Relaxed structures from a DFT study of these cases:
- tetrakis(dimethylamido)hafnium adsorbed on a full inhibitor layer of trimethoxy(propyl)silane (bound by Si(nPr)(OMe)3 + H* → SiC5H13O2* + CH4O; 1.6 per nm²) on amorphous Ta2O5 with 4.7 OH per nm²
- the reaction O-H* + Hf(NMe2)4 → O-Hf(NMe2)3* + HNMe2 (Hf(NMe2)4 = tetrakis(dimethylamido)hafnium) at a full inhibitor layer of trimethoxy(propyl)silane (bound by Si(nPr)(OMe)3 + H* → SiC5H13O2* + CH4O; 1.6 per nm²) on amorphous Ta2O5 with 4.7 OH per nm²
- the reaction Hf(NMe2)4 → HfC8H24N4(H2)* (in which the surface's O-H bond parts, with what it took from the surface in brackets; Hf(NMe2)4 = tetrakis(dimethylamido)hafnium) at a full inhibitor layer of trimethoxy(propyl)silane (bound by Si(nPr)(OMe)3 + H* → SiC5H13O2* + CH4O; 1.6 per nm²) on amorphous Ta2O5 with 4.7 OH per nm²
- the reaction O-[C5H13O2Si]* + Hf(NMe2)4 → O-Hf(NMe2)3* + [C5H13O2Si]NMe2 (Hf(NMe2)4 = tetrakis(dimethylamido)hafnium) at a full inhibitor layer of trimethoxy(propyl)silane (bound by Si(nPr)(OMe)3 + H* → SiC5H13O2* + CH4O; 1.6 per nm²) on amorphous Ta2O5 with 4.7 OH per nm²
- the reaction O-H* + Hf(NMe2)4 → O-Hf(NMe2)3* + HNMe2 (Hf(NMe2)4 = tetrakis(dimethylamido)hafnium) at a full inhibitor layer of trimethoxy(propyl)silane (bound by Si(nPr)(OMe)3 + H* → SiC5H13O2* + CH4O; 1.6 per nm²), less one molecule per cell, on amorphous Ta2O5 with 4.7 OH per nm²
- the reaction O-[C5H13O2Si]* + Hf(NMe2)4 → O-Hf(NMe2)3* + [C5H13O2Si]NMe2 (Hf(NMe2)4 = tetrakis(dimethylamido)hafnium) at a full inhibitor layer of trimethoxy(propyl)silane (bound by Si(nPr)(OMe)3 + H* → SiC5H13O2* + CH4O; 1.6 per nm²), less one molecule per cell, on amorphous Ta2O5 with 4.7 OH per nm²
- the reaction Hf(NMe2)4 → HfC8H24N4(H2)* (in which the surface's O-H bond parts, with what it took from the surface in brackets; Hf(NMe2)4 = tetrakis(dimethylamido)hafnium) at a full inhibitor layer of trimethoxy(propyl)silane (bound by Si(nPr)(OMe)3 + H* → SiC5H13O2* + CH4O; 1.6 per nm²), less one molecule per cell, on amorphous Ta2O5 with 4.7 OH per nm²

They can include metastable forms and reference structures, such as a clean host or a free molecule. Learned potentials proposed many of the starting structures, and made any amorphous part.

A slab (C18H60HfN4O70Si2Ta24), relaxed in r2SCAN+rVV10 with the first 49 atoms held:
179
Lattice="11.1278 0 0 -0.443 11.4116 0 0 0 32.5" pbc="T T F"
H 3.724 9.519 6
H 2.882 7.387 6.176
O 2.842 9.295 6.318
O 2.924 6.495 6.567
H 0.595 9.244 6.573
H 1.854 0.684 7.546
O 0.745 9.534 7.479
H 6.773 5.905 7.679
O 9.882 7.999 7.74
O 7.698 6.181 7.752
O 4.599 10.291 7.785
O 2.536 0.328 8.125
O 4.84 5.154 8.054
Ta 2.679 9.712 8.248
Ta 3.183 6.081 8.387
O 7.596 0.341 8.471
O 9.711 10.951 8.577
H 5.228 4.593 8.747
O 1.61 5.16 8.701
O 10.525 2.332 8.774
O 10.202 5.142 8.752
Ta 9.133 6.652 8.841
O 3.209 7.957 8.753
Ta 5.841 0.005 9.033
O 1.934 2.64 8.963
Ta 10.502 9.309 9.037
O 4.866 1.625 9.154
Ta 9.224 1.087 9.33
Ta 0.371 3.85 9.551
O 7.918 2.576 9.663
O 1.227 9.525 9.707
Ta 3.028 1.444 9.814
O 8.508 8.423 9.819
O 3.427 10.754 9.916
O -0.254 7.551 10.129
O 3.652 5.793 10.381
O 8.093 5.995 10.474
O 5.946 4.169 10.618
O 5.814 10.594 10.649
Ta 7.89 4.029 10.814
O 9.86 3.814 10.904
O 9.649 0.663 11.041
O 5.704 8.032 10.97
O 10.435 9.963 11.014
O 1.763 1.004 11.234
O 3.557 2.826 11.165
O 1.224 3.877 11.188
Ta 7.494 7.897 11.373
O 2.809 8.551 11.393
Ta 4.324 4.616 11.563
Ta 0.81 8.417 11.557
Ta 4.38 9.498 11.614
Ta -0.206 11.401 12.208
O -0.05 2.017 12.543
O 1.296 6.796 12.513
O 7.681 9.373 12.484
O 3.785 11.176 12.526
O 7.998 3.496 12.58
Ta 1.95 2.7 12.7
O 10.231 8.08 12.682
O 1.008 9.981 12.711
Ta 10.032 3.586 12.943
O 5.354 5.513 12.924
O 2.917 4.596 12.977
O 9.958 5.426 12.956
O 7.686 6.795 12.991
O 4.752 8.94 13.384
O 1.623 0.869 13.748
O 3.561 2.271 13.688
O 9.746 11.116 13.705
O 0.753 3.909 13.77
O 7.144 0.005 14.011
Ta 9.639 7.014 14.046
Ta 3.477 0.358 14.084
Ta 1.705 5.776 14.098
Ta 8.218 10.214 14.199
Ta 6.475 5.984 14.353
O 3.009 7.059 14.595
O 9.399 3.2 14.74
O 0.114 6.631 14.937
O 8.668 8.473 14.892
O 2.866 10.03 15.01
O 8.34 5.704 15.139
Ta 4.007 8.54 15.185
O 5.666 7.283 15.323
O 4.85 0.741 15.411
O 6.28 4.387 15.379
H 0.467 2.187 15.532
H 0.103 11.005 15.702
Ta 6.661 0.338 15.846
O 2.005 4.862 15.823
Ta 8.066 3.818 15.883
O 7.935 10.736 16.036
O 5.484 9.786 16.055
O 7.34 2.083 16.173
H 6.196 9.22 16.379
H 2.473 1.004 16.474
C 0.711 2.255 16.592
H 4.274 3.966 16.842
C 0.325 11.126 16.763
C 1.512 1.02 17.011
Si 1.435 3.927 17.012
H 10.871 2.216 17.108
H 8.476 7.875 17.146
O 3.582 8.175 17.07
H 0.911 10.257 17.077
H 3.897 2.307 17.325
H 10.502 11.12 17.3
H 10.313 6.499 17.54
H 0.951 6.609 17.53
H 3.447 10.92 17.494
O 8.712 4.202 17.588
H 6.751 7.979 17.556
C 3.919 3.345 17.667
H 9.699 4.298 17.74
O 0.148 4.693 17.743
O 6.593 0.282 17.944
H 5.434 5.84 17.907
H 8.136 9.991 17.882
C 0.099 6.103 17.985
C 7.761 8.028 17.957
H 9.027 0.883 18.124
H 1.791 1.107 18.067
O 2.633 3.772 18.128
H 6.851 1.179 18.201
H 4.621 3.413 18.5
H 10.1 8.899 18.635
N 8.011 9.313 18.642
C 3.454 10.878 18.582
H 7.85 7.209 18.671
Si 3.837 8.321 18.655
H 4.214 0.42 18.995
C 5.199 6.041 18.957
O 4.397 9.864 19.027
H 2.458 10.628 18.953
C 9.303 1.182 19.138
H 0.085 6.278 19.061
H 1.422 8.341 19.125
H 9.257 2.28 19.194
H 4.269 5.525 19.21
O 5.092 7.439 19.189
H 10.363 0.911 19.28
C 9.312 9.205 19.334
H 6.003 5.652 19.585
H 2.205 6.851 19.573
C 2.311 7.942 19.625
H 9.572 10.158 19.788
Hf 6.397 10.715 19.966
N 8.46 0.558 20.133
H 9.232 8.454 20.121
H 6.682 2.419 20.427
H 7.091 7.674 20.51
H 4.924 2.623 20.616
N 5.653 0.666 20.957
C 5.813 2.103 21.009
C 2.33 8.375 21.093
H 2.292 9.466 21.148
H 3.549 0.67 21.263
H 0.211 8.099 21.449
C 8.941 0.912 21.456
C 6.941 8.017 21.53
H 9.959 0.527 21.632
H 8.986 2.004 21.586
H 3.279 8.083 21.557
N 6.576 9.419 21.567
C 4.478 0.273 21.706
H 3.955 10.599 21.754
H 1.197 6.699 21.874
C 1.166 7.791 21.883
H 5.951 2.46 22.042
H 6.154 7.384 21.97
H 7.862 7.828 22.104
H 8.293 0.509 22.234
H 4.517 0.65 22.74
H 1.18 8.119 22.924
C 6.393 9.803 22.956
H 6.111 10.851 23.045
H 5.609 9.198 23.439
H 7.316 9.647 23.537

A slab (C18H60HfN4O70Si2Ta24), relaxed in r2SCAN+rVV10 with the first 49 atoms held:
179
Lattice="11.1278 0 0 -0.443 11.4116 0 0 0 32.5" pbc="T T F"
H 3.724 9.519 6
H 2.882 7.387 6.176
O 2.842 9.295 6.318
O 2.924 6.495 6.567
H 0.595 9.244 6.573
H 1.854 0.684 7.546
O 0.745 9.534 7.479
H 6.773 5.905 7.679
O 9.882 7.999 7.74
O 7.698 6.181 7.752
O 4.599 10.291 7.785
O 2.536 0.328 8.125
O 4.84 5.154 8.054
Ta 2.679 9.712 8.248
Ta 3.183 6.081 8.387
O 7.596 0.341 8.471
O 9.711 10.951 8.577
H 5.228 4.593 8.747
O 1.61 5.16 8.701
O 10.525 2.332 8.774
O 10.202 5.142 8.752
Ta 9.133 6.652 8.841
O 3.209 7.957 8.753
Ta 5.841 0.005 9.033
O 1.934 2.64 8.963
Ta 10.502 9.309 9.037
O 4.866 1.625 9.154
Ta 9.224 1.087 9.33
Ta 0.371 3.85 9.551
O 7.918 2.576 9.663
O 1.227 9.525 9.707
Ta 3.028 1.444 9.814
O 8.508 8.423 9.819
O 3.427 10.754 9.916
O -0.254 7.551 10.129
O 3.652 5.793 10.381
O 8.093 5.995 10.474
O 5.946 4.169 10.618
O 5.814 10.594 10.649
Ta 7.89 4.029 10.814
O 9.86 3.814 10.904
O 9.649 0.663 11.041
O 5.704 8.032 10.97
O 10.435 9.963 11.014
O 1.763 1.004 11.234
O 3.557 2.826 11.165
O 1.224 3.877 11.188
Ta 7.494 7.897 11.373
O 2.809 8.551 11.393
Ta 4.322 4.608 11.557
Ta 0.804 8.416 11.564
Ta 4.371 9.515 11.6
Ta -0.202 11.401 12.21
O 1.279 6.794 12.504
O 7.698 9.405 12.47
O 3.787 11.194 12.531
O -0.044 2.019 12.557
O 8.002 3.519 12.583
Ta 1.949 2.711 12.712
O 10.222 8.093 12.715
O 1.009 9.983 12.711
Ta 10.043 3.603 12.946
O 5.382 5.468 12.906
O 2.916 4.616 12.971
O 9.961 5.442 12.982
O 7.691 6.83 13.002
O 4.806 8.972 13.349
O 3.575 2.301 13.687
O 9.728 11.084 13.685
O 1.647 0.875 13.759
O 0.763 3.92 13.785
Ta 3.505 0.395 14.099
Ta 1.732 5.804 14.1
Ta 9.643 7.028 14.093
O 7.234 0.017 14.192
Ta 8.198 10.182 14.163
Ta 6.498 5.922 14.339
O 3.005 7.126 14.543
O 9.405 3.177 14.73
O 0.129 6.637 14.953
O 8.669 8.5 14.975
O 2.928 10.069 15.007
O 8.365 5.698 15.134
Ta 4.071 8.567 15.145
O 5.639 7.194 15.273
O 4.879 0.804 15.444
O 6.333 4.337 15.389
H 0.393 2.353 15.723
O 2.097 4.914 15.819
Ta 8.122 3.805 15.92
O 5.662 9.709 15.904
H -0.047 11.255 15.902
Ta 6.612 0.391 16.042
O 8.106 10.862 16.135
O 7.4 2.093 16.315
H 2.508 1.2 16.464
H 6.092 9.185 16.606
C 0.743 2.424 16.754
H 8.447 10.38 16.897
C 0.38 11.31 16.906
H 4.35 4.06 16.994
O 3.7 8.213 17.026
H 1.011 10.43 17.049
C 1.599 1.198 17.086
Si 1.503 4.094 17.081
H 10.966 2.375 17.377
H 7.584 6.957 17.35
O 8.842 4.301 17.562
H 1.17 6.826 17.561
H -0.434 11.27 17.636
H 9.809 4.529 17.707
O 0.25 4.958 17.757
H 6.156 6.007 17.806
O 6.403 0.084 17.893
H 4.121 2.54 17.887
C 4.013 3.628 17.941
H 10.563 6.837 17.939
H 3.141 10.784 17.863
H 1.969 1.272 18.115
C 0.384 6.332 18.137
C 6.809 6.833 18.107
O 2.665 3.991 18.233
O 6.091 8.061 18.224
H 9.296 9.3 18.214
H 5.587 10.765 18.431
Si 4.466 8.2 18.456
H 4.647 3.996 18.752
C 3.289 10.574 18.924
H 7.494 1.912 18.986
H 3.423 6.066 18.976
H 8.013 10.271 19.017
H 7.28 6.585 19.06
O 4.42 9.718 19.11
H 9.211 2.229 19.24
H 0.611 6.391 19.204
C 8.858 9.599 19.189
H 0.371 9.114 19.305
H 2.383 10.12 19.331
H 3.933 0.095 19.45
C 3.703 6.943 19.569
H 8.456 8.671 19.625
C 8.232 2.204 19.741
H 2.744 7.378 19.887
N 9.844 10.215 20.041
H 8.018 3.237 20.056
H 2.374 2.018 20.24
H 0.702 3.825 20.225
C -0.16 9.329 20.247
H 5.437 6.05 20.502
H 10.65 8.359 20.665
H 6.193 0.822 20.809
C 4.49 6.505 20.808
N 8.248 1.281 20.862
H 0.562 9.761 20.949
H 3.434 4.629 21.049
H 1.993 0.492 21.06
C 1.841 1.576 21.095
N 0.431 1.902 21.074
C 0.231 3.338 21.092
H 10.293 3.584 21.08
Hf 10.075 0.497 21.192
H 4.754 7.377 21.416
C 6.963 1.176 21.51
C 3.701 5.505 21.646
H 6.624 2.148 21.903
H 2.332 1.948 22.009
H 0.667 3.792 21.996
H 2.768 5.95 22.003
H 7.014 0.475 22.345
H 4.267 5.167 22.516
H 8.768 9.369 22.569
N 9.692 11.183 23.087
C 9.151 9.889 23.451
H -0.031 1.428 23.941
H 9.915 9.247 23.914
C 10.688 0.459 24.235
H 8.325 9.98 24.173
H -0.074 11.29 24.706
H 9.925 0.634 25.008

A slab (C18H60HfN4O70Si2Ta24), relaxed in r2SCAN+rVV10 with the first 49 atoms held:
179
Lattice="11.1278 0 0 -0.443 11.4116 0 0 0 32.5" pbc="T T F"
H 3.724 9.519 6
H 2.882 7.387 6.176
O 2.842 9.295 6.318
O 2.924 6.495 6.567
H 0.595 9.244 6.573
H 1.854 0.684 7.546
O 0.745 9.534 7.479
H 6.773 5.905 7.679
O 9.882 7.999 7.74
O 7.698 6.181 7.752
O 4.599 10.291 7.785
O 2.536 0.328 8.125
O 4.84 5.154 8.054
Ta 2.679 9.712 8.248
Ta 3.183 6.081 8.387
O 7.596 0.341 8.471
O 9.711 10.951 8.577
H 5.228 4.593 8.747
O 1.61 5.16 8.701
O 10.525 2.332 8.774
O 10.202 5.142 8.752
Ta 9.133 6.652 8.841
O 3.209 7.957 8.753
Ta 5.841 0.005 9.033
O 1.934 2.64 8.963
Ta 10.502 9.309 9.037
O 4.866 1.625 9.154
Ta 9.224 1.087 9.33
Ta 0.371 3.85 9.551
O 7.918 2.576 9.663
O 1.227 9.525 9.707
Ta 3.028 1.444 9.814
O 8.508 8.423 9.819
O 3.427 10.754 9.916
O -0.254 7.551 10.129
O 3.652 5.793 10.381
O 8.093 5.995 10.474
O 5.946 4.169 10.618
O 5.814 10.594 10.649
Ta 7.89 4.029 10.814
O 9.86 3.814 10.904
O 9.649 0.663 11.041
O 5.704 8.032 10.97
O 10.435 9.963 11.014
O 1.763 1.004 11.234
O 3.557 2.826 11.165
O 1.224 3.877 11.188
Ta 7.494 7.897 11.373
O 2.809 8.551 11.393
Ta 4.321 4.606 11.556
Ta 0.804 8.417 11.565
Ta 4.371 9.514 11.597
Ta -0.203 11.401 12.212
O 1.289 6.801 12.513
O 7.694 9.401 12.478
O 3.789 11.193 12.528
O -0.045 2.019 12.558
O 8.003 3.524 12.584
Ta 1.947 2.713 12.714
O 10.228 8.092 12.718
O 1.012 9.985 12.711
Ta 10.045 3.605 12.945
O 5.386 5.461 12.905
O 2.916 4.621 12.972
O 9.963 5.444 12.981
O 7.695 6.829 13.004
O 4.801 8.964 13.346
O 3.572 2.304 13.685
O 9.73 11.072 13.684
O 1.645 0.876 13.758
O 0.763 3.92 13.787
Ta 3.504 0.394 14.094
Ta 1.737 5.808 14.107
Ta 9.643 7.029 14.095
O 7.26 0.057 14.185
Ta 8.191 10.187 14.169
Ta 6.503 5.911 14.337
O 2.994 7.139 14.578
O 9.409 3.166 14.729
O 0.128 6.628 14.959
O 8.676 8.502 14.98
O 2.943 10.073 15.009
O 8.372 5.693 15.132
Ta 4.087 8.574 15.149
O 5.633 7.173 15.273
O 4.895 0.816 15.414
O 6.346 4.326 15.387
H 0.389 2.33 15.754
O 2.114 4.899 15.815
O 5.727 9.702 15.835
Ta 8.138 3.802 15.924
H -0.003 11.226 15.911
Ta 6.616 0.404 16.034
O 8.116 10.879 16.142
O 7.408 2.099 16.343
H 2.552 1.202 16.409
H 6.144 9.184 16.551
C 0.781 2.399 16.771
H 4.364 3.96 16.91
H 8.445 10.386 16.902
C 0.461 11.282 16.898
H 1.116 10.414 17.005
C 1.664 1.181 17.061
Si 1.54 4.072 17.081
O 3.762 8.27 17.054
H 7.717 7.02 17.273
H 11.032 2.337 17.431
O 8.878 4.305 17.558
H 1.229 6.801 17.581
H 9.847 4.521 17.703
H -0.325 11.218 17.657
O 0.298 4.938 17.777
H 6.334 6.019 17.76
O 6.332 0.071 17.867
H 4.16 2.488 17.886
C 4.06 3.578 17.888
H 10.625 6.823 17.965
C 6.957 6.874 18.04
H 2.073 1.248 18.075
O 6.19 8.073 18.147
O 2.724 3.963 18.213
C 0.442 6.312 18.158
H 9.2 9.309 18.237
H 5.519 10.754 18.416
Si 4.575 8.17 18.453
H 4.727 3.981 18.655
H 2.621 10.225 18.676
H 3.552 6.006 18.907
H 7.472 1.874 19.002
H 7.448 6.66 18.992
H 7.957 10.329 19.041
H 9.197 2.167 19.221
H 0.674 6.367 19.224
H 0.34 9.203 19.223
O 4.558 9.644 19.212
C 8.799 9.653 19.213
C 3.858 6.854 19.528
C 3.343 10.341 19.488
H 3.579 11.4 19.599
C 8.222 2.194 19.733
H 8.399 8.747 19.696
H 2.911 7.272 19.904
H 8.039 3.249 19.986
N 9.821 10.286 20.007
H 2.361 1.993 20.224
H 0.748 3.842 20.196
C -0.174 9.405 20.178
H 5.62 5.906 20.348
H 2.907 9.974 20.42
H 10.65 8.432 20.597
C 4.695 6.363 20.715
H 6.167 0.923 20.917
N 8.23 1.343 20.91
H 3.624 4.494 20.946
H 0.561 9.837 20.865
H 10.317 3.646 21.022
H 1.947 0.497 21.086
C 1.822 1.585 21.093
N 0.421 1.943 21.073
C 0.249 3.382 21.062
Hf 10.06 0.547 21.194
H 5.004 7.21 21.337
C 6.955 1.312 21.58
C 3.934 5.345 21.557
H 6.642 2.317 21.901
H 2.328 1.965 21.995
H 0.676 3.843 21.966
H 3.028 5.789 21.977
H 4.539 4.972 22.386
H 7.005 0.675 22.464
H 8.561 9.533 22.539
N 9.729 11.2 23.075
C 9.078 9.95 23.41
H 9.801 9.196 23.759
H 0.253 1.274 23.925
C 10.889 0.34 24.204
H 8.334 10.079 24.21
H 0.089 11.058 24.573
H 10.216 0.55 25.048

A slab (C10H36O70Si2Ta24), relaxed in r2SCAN+rVV10 with the first 49 atoms held:
142
Lattice="11.1278 0 0 -0.443 11.4116 0 0 0 30" pbc="T T F"
H 3.724 9.519 6
H 2.882 7.387 6.176
O 2.842 9.295 6.318
O 2.924 6.495 6.567
H 0.595 9.244 6.573
H 1.854 0.684 7.546
O 0.745 9.534 7.479
H 6.773 5.905 7.679
O 9.882 7.999 7.74
O 7.698 6.181 7.752
O 4.599 10.291 7.785
O 2.536 0.328 8.125
O 4.84 5.154 8.054
Ta 2.679 9.712 8.248
Ta 3.183 6.081 8.387
O 7.596 0.341 8.471
O 9.711 10.951 8.577
H 5.228 4.593 8.747
O 1.61 5.16 8.701
O 10.525 2.332 8.774
O 10.202 5.142 8.752
Ta 9.133 6.652 8.841
O 3.209 7.957 8.753
Ta 5.841 0.005 9.033
O 1.934 2.64 8.963
Ta 10.502 9.309 9.037
O 4.866 1.625 9.154
Ta 9.224 1.087 9.33
Ta 0.371 3.85 9.551
O 7.918 2.576 9.663
O 1.227 9.525 9.707
Ta 3.028 1.444 9.814
O 8.508 8.423 9.819
O 3.427 10.754 9.916
O -0.254 7.551 10.129
O 3.652 5.793 10.381
O 8.093 5.995 10.474
O 5.946 4.169 10.618
O 5.814 10.594 10.649
Ta 7.89 4.029 10.814
O 9.86 3.814 10.904
O 9.649 0.663 11.041
O 5.704 8.032 10.97
O 10.435 9.963 11.014
O 1.763 1.004 11.234
O 3.557 2.826 11.165
O 1.224 3.877 11.188
Ta 7.494 7.897 11.373
O 2.809 8.551 11.393
Ta 4.322 4.607 11.557
Ta 0.804 8.417 11.564
Ta 4.371 9.515 11.599
Ta -0.203 11.401 12.212
O 1.278 6.795 12.498
O 7.692 9.404 12.476
O 3.788 11.195 12.529
O -0.045 2.018 12.56
O 8.002 3.519 12.584
Ta 1.948 2.712 12.712
O 10.218 8.093 12.712
O 1.007 9.983 12.713
Ta 10.041 3.603 12.948
O 5.385 5.458 12.91
O 2.916 4.618 12.97
O 9.96 5.442 12.981
O 7.691 6.828 13.002
O 4.807 8.974 13.347
O 3.573 2.303 13.686
O 9.726 11.08 13.687
O 1.647 0.875 13.76
O 0.763 3.921 13.785
Ta 3.507 0.396 14.096
Ta 1.732 5.807 14.097
Ta 9.641 7.028 14.09
O 7.251 0.037 14.205
Ta 8.192 10.184 14.165
Ta 6.502 5.916 14.342
O 3.002 7.134 14.538
O 9.406 3.18 14.733
O 0.129 6.638 14.948
O 8.671 8.5 14.977
O 2.931 10.072 15.011
O 8.369 5.699 15.14
Ta 4.074 8.569 15.142
O 5.639 7.189 15.27
O 4.881 0.811 15.439
O 6.341 4.335 15.4
H 0.403 2.387 15.719
O 2.103 4.925 15.813
Ta 8.129 3.803 15.933
O 5.667 9.714 15.887
H -0.039 11.284 15.875
Ta 6.606 0.396 16.056
O 8.098 10.84 16.156
O 7.412 2.091 16.323
H 2.505 1.216 16.46
H 6.08 9.198 16.608
C 0.747 2.449 16.753
H 4.357 4.081 16.933
H 8.396 10.302 16.895
C 0.373 11.334 16.885
O 3.719 8.21 17.028
H 0.993 10.448 17.037
C 1.596 1.218 17.08
Si 1.521 4.111 17.086
H 7.619 7.068 17.271
H 10.965 2.402 17.368
H 1.262 6.821 17.545
O 8.85 4.295 17.579
H 10.664 11.298 17.589
H 9.808 4.536 17.728
H 4.14 2.541 17.792
O 0.284 4.985 17.775
H 10.642 6.892 17.828
O 6.357 0.09 17.895
C 4.041 3.628 17.876
H 6.288 6.075 17.893
H 3.036 10.775 17.983
H 1.968 1.285 18.108
C 0.435 6.373 18.1
C 6.911 6.953 18.092
O 2.704 3.993 18.213
O 6.131 8.146 18.191
Si 4.503 8.201 18.448
H 5.533 10.791 18.452
H 4.7 3.969 18.678
H 3.589 6.002 18.995
H 7.46 6.795 19.022
C 3.189 10.47 19.02
O 4.387 9.7 19.138
H 0.611 6.473 19.172
H 2.318 9.899 19.357
C 3.833 6.901 19.569
H 3.298 11.355 19.646
H 2.859 7.283 19.907
H 5.631 6.108 20.469
C 4.68 6.542 20.794
H 3.702 4.645 21.161
H 4.937 7.448 21.353
C 3.965 5.554 21.708
H 3.037 5.984 22.093
H 4.585 5.272 22.561

A slab (C10H36O70Si2Ta24), relaxed in r2SCAN+rVV10 with the first 49 atoms held:
142
Lattice="11.1278 0 0 -0.443 11.4116 0 0 0 30" pbc="T T F"
H 3.724 9.519 6
H 2.882 7.387 6.176
O 2.842 9.295 6.318
O 2.924 6.495 6.567
H 0.595 9.244 6.573
H 1.854 0.684 7.546
O 0.745 9.534 7.479
H 6.773 5.905 7.679
O 9.882 7.999 7.74
O 7.698 6.181 7.752
O 4.599 10.291 7.785
O 2.536 0.328 8.125
O 4.84 5.154 8.054
Ta 2.679 9.712 8.248
Ta 3.183 6.081 8.387
O 7.596 0.341 8.471
O 9.711 10.951 8.577
H 5.228 4.593 8.747
O 1.61 5.16 8.701
O 10.525 2.332 8.774
O 10.202 5.142 8.752
Ta 9.133 6.652 8.841
O 3.209 7.957 8.753
Ta 5.841 0.005 9.033
O 1.934 2.64 8.963
Ta 10.502 9.309 9.037
O 4.866 1.625 9.154
Ta 9.224 1.087 9.33
Ta 0.371 3.85 9.551
O 7.918 2.576 9.663
O 1.227 9.525 9.707
Ta 3.028 1.444 9.814
O 8.508 8.423 9.819
O 3.427 10.754 9.916
O -0.254 7.551 10.129
O 3.652 5.793 10.381
O 8.093 5.995 10.474
O 5.946 4.169 10.618
O 5.814 10.594 10.649
Ta 7.89 4.029 10.814
O 9.86 3.814 10.904
O 9.649 0.663 11.041
O 5.704 8.032 10.97
O 10.435 9.963 11.014
O 1.763 1.004 11.234
O 3.557 2.826 11.165
O 1.224 3.877 11.188
Ta 7.494 7.897 11.373
O 2.809 8.551 11.393
Ta 4.322 4.607 11.557
Ta 0.803 8.418 11.562
Ta 4.371 9.514 11.6
Ta -0.203 11.401 12.212
O 1.275 6.795 12.494
O 7.69 9.404 12.475
O 3.785 11.19 12.533
O -0.045 2.018 12.559
O 8.002 3.521 12.584
Ta 1.948 2.711 12.712
O 10.215 8.094 12.708
O 1.006 9.982 12.714
Ta 10.042 3.604 12.947
O 5.385 5.457 12.911
O 2.916 4.616 12.97
O 9.963 5.442 12.981
O 7.691 6.827 13.001
O 4.808 8.97 13.349
O 3.571 2.298 13.688
O 9.726 11.081 13.688
O 1.644 0.872 13.76
O 0.764 3.919 13.785
Ta 3.502 0.391 14.1
Ta 1.729 5.808 14.092
Ta 9.64 7.03 14.089
O 7.249 0.037 14.205
Ta 8.191 10.184 14.164
Ta 6.505 5.913 14.343
O 3.005 7.133 14.531
O 9.407 3.18 14.732
O 0.129 6.647 14.945
O 8.672 8.502 14.977
O 2.933 10.067 15.018
O 8.372 5.699 15.139
Ta 4.077 8.563 15.143
O 5.645 7.187 15.271
O 4.88 0.811 15.438
O 6.346 4.332 15.4
H 0.37 2.419 15.754
O 2.088 4.939 15.812
Ta 8.134 3.803 15.935
O 5.658 9.718 15.893
H -0.078 11.32 15.891
Ta 6.605 0.397 16.056
O 8.093 10.837 16.156
O 7.416 2.092 16.322
H 2.485 1.237 16.416
H 6.077 9.204 16.613
C 0.744 2.472 16.778
H 8.392 10.303 16.897
C 0.363 11.359 16.889
O 3.729 8.178 17.031
H 0.981 10.468 17.016
C 1.599 1.237 17.069
H 4.129 2.874 17.115
Si 1.521 4.134 17.095
H 4.445 4.611 17.158
H 7.649 7.116 17.275
H 10.98 2.421 17.419
O 8.856 4.3 17.579
H 1.293 6.831 17.57
H 10.675 11.325 17.617
C 4.068 3.769 17.744
H 9.81 4.55 17.735
O 0.291 5.008 17.795
H 10.666 6.923 17.799
O 6.361 0.1 17.896
H 6.343 6.116 17.936
H 3.065 10.79 17.898
H 2.009 1.297 18.082
C 0.445 6.398 18.105
C 6.95 7.01 18.105
O 2.734 4.018 18.19
O 6.149 8.192 18.179
Si 4.518 8.216 18.447
H 5.531 10.806 18.454
H 4.698 3.618 18.623
C 3.17 10.486 18.941
H 7.509 6.888 19.035
H 3.95 5.94 19.139
O 4.365 9.72 19.115
H 0.589 6.511 19.181
H 2.287 9.912 19.236
C 3.939 6.921 19.621
H 3.247 11.372 19.57
H 2.877 7.118 19.818
H 5.768 6.699 20.758
C 4.705 6.877 20.95
H 4.252 4.812 21.425
H 4.647 7.855 21.438
C 4.174 5.8 21.886
H 3.12 5.971 22.116
H 4.725 5.779 22.828
